Relaxed surfaces of Zr2HfNi2 (Pnnm)

Miller indices refer to the conventional cell with roughly a = 12.1 Å, b = 9.1 Å, c = 3.3 Å. A slab's termination, or an adsorbate's site, needn't be the most stable one. Unless it was free, the lattice is the bulk crystal's, which may come from another functional.

A (110) slab (8 Hf, 16 Ni and 16 Zr atoms), relaxed in r2SCAN with the first 17 atoms held:
40
Lattice="3.274 0 0 0 15.0771 0 0 0 29.4135" pbc="T T F"
Hf 1.637 3.203 11.913
Ni 1.637 13.383 12.062
Ni 1.637 9.329 12.178
Ni 0 5.226 12.526
Zr 0 0.383 12.613
Hf 0 11.361 12.738
Zr 0 7.767 13.374
Ni 0 3.174 14.021
Zr 1.637 5.175 14.675
Zr 1.637 13.488 14.739
Zr 1.637 1.589 15.187
Zr 1.637 9.902 15.251
Ni 0 11.903 15.905
Zr 0 7.31 16.551
Hf 0 3.716 17.187
Zr 0 14.694 17.312
Ni 0 9.851 17.399
Zr 1.637 7.969 7.627
Zr 1.637 4.476 8.171
Zr 1.637 11.078 8.191
Ni 0 6.441 8.676
Zr 0 1.783 9.319
Zr 0 9.199 10.041
Hf 0 13.358 9.982
Ni 0 4.373 10.125
Ni 1.637 0.345 10.509
Ni 1.637 11.36 10.642
Hf 1.637 6.446 10.818
Ni 1.637 1.705 17.891
Ni 1.637 5.794 17.871
Hf 1.637 11.907 18.017
Hf 1.637 8.555 19.013
Ni 1.637 3.759 19.36
Ni 1.637 14.757 19.469
Ni 0 10.653 19.814
Hf 0 1.758 19.887
Zr 0 5.741 19.916
Zr 0 13.225 20.577
Ni 0 8.352 20.964
Zr 1.637 10.275 21.673

A (110) slab (8 Hf, 16 Ni and 16 Zr atoms), relaxed in r2SCAN:
40
Lattice="3.274 0 0 0 15.0771 0 0 0 29.9253" pbc="T T F"
Zr 1.637 8.076 7.842
Zr 1.637 4.485 8.173
Ni 0 6.444 8.692
Zr 0 1.763 9.327
Ni 0 4.371 10.108
Zr 0 9.266 10.095
Hf 0 13.295 10.065
Ni 1.637 0.279 10.474
Ni 1.637 11.329 10.583
Hf 1.637 6.532 10.8
Hf 1.637 3.188 11.871
Ni 1.637 13.367 12.072
Ni 1.637 9.347 12.228
Ni 0 5.219 12.495
Zr 0 0.407 12.607
Hf 0 11.344 12.737
Zr 0 7.78 13.397
Ni 0 3.164 14
Zr 1.637 5.161 14.643
Zr 1.637 13.501 14.75
Zr 1.637 1.577 15.175
Zr 1.637 9.916 15.282
Ni 0 11.914 15.925
Zr 0 7.298 16.528
Hf 0 3.733 17.188
Zr 0 14.67 17.318
Ni 0 9.858 17.43
Ni 1.637 5.73 17.697
Ni 1.637 1.71 17.853
Hf 1.637 11.889 18.055
Hf 1.637 8.545 19.125
Ni 1.637 3.748 19.342
Ni 1.637 14.798 19.451
Zr 0 5.811 19.83
Ni 0 10.706 19.818
Hf 0 1.782 19.86
Zr 0 13.314 20.598
Ni 0 8.634 21.233
Zr 1.637 10.592 21.753
Zr 1.637 7.001 22.083

A (010) slab (8 Hf, 16 Ni and 16 Zr atoms), relaxed in r2SCAN:
40
Lattice="3.274 0 0 0 12.0579 0 0 0 34.3302" pbc="T T F"
Zr 1.637 7.434 7.766
Ni 0 8.815 9.213
Ni 0 6.298 9.251
Zr 1.637 10.657 9.263
Hf 1.637 4.421 10.06
Hf 1.637 7.679 11.014
Zr 1.637 1.161 11.392
Ni 0 3.102 11.695
Ni 0 5.651 11.658
Zr 0 10.382 11.917
Zr 1.637 4.414 13.387
Ni 1.637 11.737 13.59
Ni 1.637 9.19 13.719
Zr 0 7.239 13.879
Hf 0 1.644 14.257
Hf 0 10.468 15.348
Ni 1.637 3.003 15.947
Ni 1.637 0.461 15.989
Zr 0 4.989 16.138
Zr 1.637 7.858 16.645
Zr 0 1.829 17.685
Zr 1.637 11.018 18.193
Ni 0 6.49 18.341
Ni 0 9.032 18.384
Hf 1.637 4.439 18.982
Hf 1.637 7.673 20.073
Zr 1.637 1.21 20.452
Ni 0 3.161 20.611
Ni 0 5.708 20.74
Zr 0 10.443 20.943
Zr 1.637 4.353 22.414
Ni 1.637 9.13 22.635
Ni 1.637 11.679 22.673
Zr 0 7.19 22.938
Hf 0 1.65 23.317
Hf 0 10.45 24.27
Ni 1.637 0.27 25.079
Ni 1.637 2.786 25.117
Zr 0 4.628 25.067
Zr 0 1.405 26.564

A (120) slab (12 Hf, 24 Ni and 24 Zr atoms), relaxed in r2SCAN with the first 24 atoms held:
60
Lattice="3.274 0 0 0 25.7585 0 0 0 28.9314" pbc="T T F"
Ni 1.637 13.659 11.845
Hf 0 11.528 11.925
Zr 1.637 5.048 12.046
Hf 1.637 21.827 12.894
Zr 0 15.498 12.957
Zr 0 24.73 13.015
Hf 1.637 18.401 13.078
Zr 1.637 9.422 13.927
Hf 0 2.941 14.047
Ni 1.637 0.81 14.128
Ni 0 20.169 14.235
Zr 0 6.569 14.446
Zr 1.637 13.008 14.443
Ni 0 11.159 15.117
Ni 0 17.78 15.093
Ni 1.637 24.205 15.054
Ni 1.637 4.734 15.155
Zr 1.637 15.931 15.766
Zr 0 22.37 15.763
Ni 0 8.77 15.974
Ni 1.637 2.37 16.082
Hf 0 0.24 16.162
Zr 1.637 19.517 16.283
Hf 1.637 10.538 17.131
Ni 0 5.665 7.59
Hf 1.637 7.375 8.772
Hf 1.637 4.096 8.923
Zr 0 10.262 8.865
Ni 1.637 12.083 9.839
Zr 1.637 20.645 9.818
Hf 0 14.145 9.893
Ni 0 5.748 10.03
Zr 0 17.737 10.196
Zr 1.637 24.167 10.386
Ni 0 3.331 10.823
Ni 1.637 9.753 10.794
Ni 1.637 16 10.879
Ni 0 22.382 10.853
Zr 1.637 1.499 11.526
Zr 0 7.91 11.57
Ni 0 20.009 11.681
Zr 0 4.256 17.248
Zr 0 13.408 17.225
Hf 1.637 7.105 17.282
Zr 1.637 23.799 18.049
Hf 0 17.382 18.213
Ni 1.637 15.282 18.366
Ni 0 8.926 18.518
Zr 1.637 1.805 18.556
Zr 0 21.069 18.665
Ni 0 25.622 18.848
Ni 0 6.556 19.342
Ni 1.637 12.926 19.31
Ni 1.637 19.192 19.343
Zr 1.637 4.804 19.888
Zr 0 11.193 20.005
Hf 0 14.763 20.291
Ni 1.637 16.837 20.342
Zr 1.637 8.3 20.374
Zr 0 18.54 21.183

A (130) slab (16 Hf, 32 Ni and 32 Zr atoms), relaxed in r2SCAN with the first 40 atoms held:
80
Lattice="3.274 0 0 0 37.2889 0 0 0 29.3618" pbc="T T F"
Hf 0 0.364 11.903
Zr 0 12.963 12.247
Zr 1.637 24.772 12.16
Ni 1.637 33.073 12.393
Zr 1.637 6.816 12.52
Zr 0 3.923 12.712
Hf 1.637 15.833 12.698
Hf 1.637 19.258 12.904
Zr 0 31.169 12.889
Zr 1.637 28.276 13.081
Ni 1.637 2.019 13.208
Zr 1.637 10.32 13.441
Zr 0 22.129 13.354
Hf 0 34.728 13.698
Ni 0 8.407 13.9
Ni 1.637 36.854 13.86
Ni 0 17.459 14.048
Ni 0 5.935 14.48
Ni 0 14.988 14.628
Ni 1.637 23.829 14.668
Hf 0 25.955 14.83
Zr 1.637 13.075 15.087
Zr 0 1.266 15.174
Ni 1.637 21.376 15.32
Zr 1.637 32.408 15.447
Hf 1.637 4.136 15.624
Zr 0 29.514 15.639
Hf 1.637 7.561 15.831
Zr 0 19.472 15.816
Zr 1.637 16.578 16.008
Ni 1.637 27.61 16.135
Zr 0 10.432 16.281
Zr 1.637 35.912 16.368
Hf 0 23.031 16.625
Ni 1.637 25.157 16.787
Ni 0 33.998 16.827
Ni 0 5.762 16.975
Ni 0 31.527 17.407
Ni 0 3.291 17.555
Ni 1.637 12.132 17.595
Zr 0 8.473 7.645
Ni 0 29.35 8.713
Ni 1.637 9.964 8.784
Hf 0 11.989 9.064
Ni 1.637 7.533 9.422
Zr 1.637 18.432 9.713
Zr 0 15.51 9.761
Hf 1.637 27.652 9.879
Zr 0 5.795 10.017
Hf 1.637 30.939 10.056
Ni 1.637 13.706 10.256
Zr 0 33.799 10.535
Zr 1.637 21.864 10.668
Hf 0 9.11 10.831
Ni 1.637 11.25 10.931
Ni 0 20.041 10.939
Ni 0 29.174 11.144
Ni 0 17.593 11.495
Ni 0 26.689 11.691
Ni 1.637 35.544 11.682
Hf 0 14.237 17.681
Zr 1.637 1.479 17.867
Zr 0 26.906 18.166
Ni 1.637 9.683 18.284
Zr 1.637 20.63 18.254
Hf 1.637 29.726 18.512
Zr 0 17.847 18.551
Zr 0 7.862 18.739
Hf 1.637 33.116 18.691
Zr 1.637 4.927 18.775
Ni 1.637 15.902 19.01
Ni 0 22.367 19.238
Zr 1.637 24.328 19.186
Hf 0 11.397 19.467
Ni 1.637 13.449 19.738
Ni 0 31.452 19.902
Ni 0 29.003 20.51
Zr 0 15.046 20.765
Zr 1.637 27.204 20.852
Zr 1.637 30.69 21.609
